Relaxed structures from a DFT study of the bcc Mo(110) / about 5 Å of melt-quenched TiN / bcc Mo(110) junction

They can include metastable forms and reference structures, such as a clean host or a free molecule. Learned potentials proposed many of the starting structures, and made any amorphous part.

One of the parted halves (Mo60N11Ti10), relaxed in r2SCAN with the first 24 atoms held:
81
Lattice="8.9117 0 0 -4.4559 9.4523 0 0 0 38" pbc="T T F"
Mo 2.228 0 6.5
Mo 6.684 0 6.5
Mo 0 1.575 6.5
Mo 4.456 1.575 6.5
Mo 2.228 3.151 6.5
Mo 6.684 3.151 6.5
Mo 0 4.726 6.5
Mo 4.456 4.726 6.5
Mo -2.228 6.302 6.5
Mo 2.228 6.302 6.5
Mo 0 7.877 6.5
Mo 4.456 7.877 6.5
Mo 0 0 8.728
Mo 4.456 0 8.728
Mo 2.228 1.575 8.728
Mo 6.684 1.575 8.728
Mo 0 3.151 8.728
Mo 4.456 3.151 8.728
Mo -2.228 4.726 8.728
Mo 2.228 4.726 8.728
Mo 0 6.302 8.728
Mo 4.456 6.302 8.728
Mo -2.228 7.877 8.728
Mo 2.228 7.877 8.728
Mo -0.005 1.574 10.949
Mo 2.241 3.159 10.944
Mo 0.003 4.742 10.949
Mo 2.231 0.003 10.952
Mo 4.458 1.576 10.95
Mo 6.679 3.151 10.958
Mo 4.456 4.727 10.97
Mo -2.233 6.306 10.955
Mo 2.234 6.308 10.961
Mo 0.014 7.882 10.968
Mo 4.449 7.872 10.964
Mo 2.22 9.451 10.959
Mo 2.251 1.562 13.149
Mo 0.032 3.172 13.135
Mo 4.471 0.003 13.225
Mo 6.646 1.567 13.164
Mo 4.459 3.147 13.2
Mo -2.212 4.718 13.18
Mo 2.246 4.736 13.215
Mo 0.021 6.316 13.187
Mo 4.455 6.296 13.184
Mo -2.201 7.88 13.18
Mo 4.44 9.417 13.153
Mo 2.235 7.871 13.256
Mo -0.075 1.603 15.147
Mo -2.276 6.385 15.287
Mo 2.157 0.082 15.374
Mo 4.554 1.439 15.445
Mo 6.71 3.114 15.428
Mo -0.049 4.855 15.387
Mo 2.345 6.21 15.447
Mo 6.776 0.015 15.549
Mo 2.324 3.122 15.465
Mo 4.588 4.685 15.488
Mo 4.481 7.87 15.523
Mo 0.1 7.88 15.635
N 1.267 1.592 16.703
N 1.531 4.515 16.776
N -0.802 6.317 16.802
N -0.71 9.409 16.846
Ti 0.033 3.125 17.384
N 4.768 4.751 17.493
Ti 0.053 0.159 17.639
N 7.053 3.102 17.654
Ti -2.172 5.035 17.678
Ti 2.208 7.844 17.698
N 6.915 0.267 17.85
Ti -1.97 7.873 17.794
Ti 2.732 1.185 17.949
Ti 5.691 1.824 17.909
Ti 0.763 5.78 17.977
Ti 3.164 4.064 18.1
Ti 4.486 6.526 18.136
N 2.626 6.078 18.71
N -2.869 9.308 18.745
N 3.944 2.406 18.769
N -2.655 6.455 18.87

One of the parted halves (Mo60N8Ti9), relaxed in r2SCAN with the first 24 atoms held:
77
Lattice="8.9117 0 0 -4.4559 9.4523 0 0 0 38" pbc="T T F"
Mo 1.293 1.546 29.366
Mo 5.749 1.546 29.366
Mo -0.935 3.122 29.366
Mo 3.521 3.122 29.366
Mo 1.293 4.697 29.366
Mo 5.749 4.697 29.366
Mo -0.935 6.272 29.366
Mo 3.521 6.272 29.366
Mo -3.163 7.848 29.366
Mo 1.293 7.848 29.366
Mo -0.935 9.423 29.366
Mo 3.521 9.423 29.366
Mo 3.521 1.546 31.594
Mo 7.977 1.546 31.594
Mo 1.293 3.122 31.594
Mo 5.749 3.122 31.594
Mo -0.935 4.697 31.594
Mo 3.521 4.697 31.594
Mo 1.293 6.272 31.594
Mo 5.749 6.272 31.594
Mo -0.935 7.848 31.594
Mo 3.521 7.848 31.594
Mo -3.163 9.423 31.594
Mo 1.293 9.423 31.594
N 1.668 9.073 19.336
N -0.149 1.648 19.491
N -0.029 4.704 19.505
Ti 7.622 0.336 20.294
Ti 4.676 0.444 20.338
Ti 1.459 1.675 20.441
Ti -0.98 3.196 20.369
Ti -1.053 6.017 20.445
N -0.689 8.02 20.397
Ti 1.368 7.576 20.458
Ti -2.628 8.321 20.519
Ti 1.525 4.591 20.552
Ti 4.726 5.614 20.587
N 6.501 4.658 21.114
N 2.774 6.157 21.105
N 6.473 1.629 21.212
N 2.689 3.088 21.28
Mo 5.784 3.167 22.498
Mo 3.596 7.708 22.482
Mo 3.462 1.678 22.648
Mo 3.458 4.606 22.614
Mo 5.837 6.283 22.636
Mo -0.821 7.947 22.639
Mo 5.803 0.035 22.682
Mo -3.161 9.445 22.715
Mo 8.002 1.524 22.791
Mo 1.135 3.103 22.791
Mo -0.904 4.707 22.782
Mo 1.265 6.243 22.753
Mo 1.306 1.529 24.93
Mo 5.722 1.556 24.92
Mo -1.003 3.124 24.922
Mo 3.521 3.11 24.9
Mo 1.308 4.707 24.938
Mo 5.711 4.698 24.896
Mo -0.939 6.281 24.916
Mo 3.551 6.293 24.889
Mo 1.328 7.844 24.898
Mo -3.153 7.855 24.892
Mo -0.91 9.416 24.899
Mo 3.516 9.422 24.902
Mo 3.519 1.545 27.144
Mo 7.977 1.54 27.137
Mo 1.285 3.119 27.14
Mo 5.733 3.121 27.138
Mo -0.938 4.698 27.138
Mo 3.523 4.701 27.138
Mo 1.294 6.278 27.136
Mo 5.753 6.271 27.131
Mo 3.528 7.841 27.138
Mo -0.929 7.854 27.129
Mo -3.161 9.417 27.132
Mo 1.296 9.425 27.137

One of the parted halves (Mo60N8Ti9, net moment 1.3 μB), relaxed in r2SCAN with the first 24 atoms held:
77
Lattice="8.9117 0 0 -4.4559 9.4523 0 0 0 38" pbc="T T F"
Mo 1.293 1.546 29.366
Mo 5.749 1.546 29.366
Mo -0.935 3.122 29.366
Mo 3.521 3.122 29.366
Mo 1.293 4.697 29.366
Mo 5.749 4.697 29.366
Mo -0.935 6.272 29.366
Mo 3.521 6.272 29.366
Mo -3.163 7.848 29.366
Mo 1.293 7.848 29.366
Mo -0.935 9.423 29.366
Mo 3.521 9.423 29.366
Mo 3.521 1.546 31.594
Mo 7.977 1.546 31.594
Mo 1.293 3.122 31.594
Mo 5.749 3.122 31.594
Mo -0.935 4.697 31.594
Mo 3.521 4.697 31.594
Mo 1.293 6.272 31.594
Mo 5.749 6.272 31.594
Mo -0.935 7.848 31.594
Mo 3.521 7.848 31.594
Mo -3.163 9.423 31.594
Mo 1.293 9.423 31.594
N 1.681 9.078 19.334
N -0.148 1.657 19.495
N -0.03 4.708 19.501
Ti 7.636 0.337 20.294
Ti 4.707 0.458 20.338
Ti -0.972 3.204 20.369
N -0.684 8.029 20.394
Ti 1.456 1.665 20.466
Ti 1.527 4.598 20.549
Ti -1.045 6.022 20.45
Ti 1.373 7.581 20.458
Ti -2.63 8.316 20.504
Ti 4.73 5.622 20.584
N 6.499 4.662 21.112
N 2.776 6.161 21.11
N 6.474 1.623 21.214
N 2.688 3.091 21.272
Mo 5.782 3.166 22.499
Mo 3.599 7.708 22.486
Mo 3.466 1.68 22.645
Mo 3.458 4.607 22.613
Mo 5.837 6.283 22.639
Mo -0.824 7.948 22.638
Mo 5.808 0.03 22.684
Mo -3.162 9.442 22.711
Mo 8.004 1.525 22.792
Mo 1.138 3.106 22.787
Mo -0.905 4.708 22.78
Mo 1.264 6.244 22.754
Mo 1.307 1.53 24.929
Mo 5.721 1.556 24.919
Mo -1.001 3.125 24.922
Mo 3.52 3.11 24.9
Mo 1.307 4.707 24.937
Mo 5.711 4.696 24.896
Mo -0.939 6.282 24.915
Mo 3.551 6.294 24.889
Mo 1.329 7.843 24.899
Mo -3.153 7.856 24.894
Mo -0.909 9.415 24.896
Mo 3.518 9.422 24.902
Mo 3.519 1.546 27.145
Mo 7.977 1.54 27.136
Mo 1.285 3.118 27.139
Mo 5.734 3.121 27.138
Mo -0.938 4.698 27.138
Mo 3.523 4.701 27.138
Mo 1.294 6.278 27.135
Mo 5.753 6.272 27.131
Mo 3.528 7.841 27.139
Mo -0.928 7.854 27.129
Mo -3.16 9.417 27.132
Mo 1.296 9.425 27.136
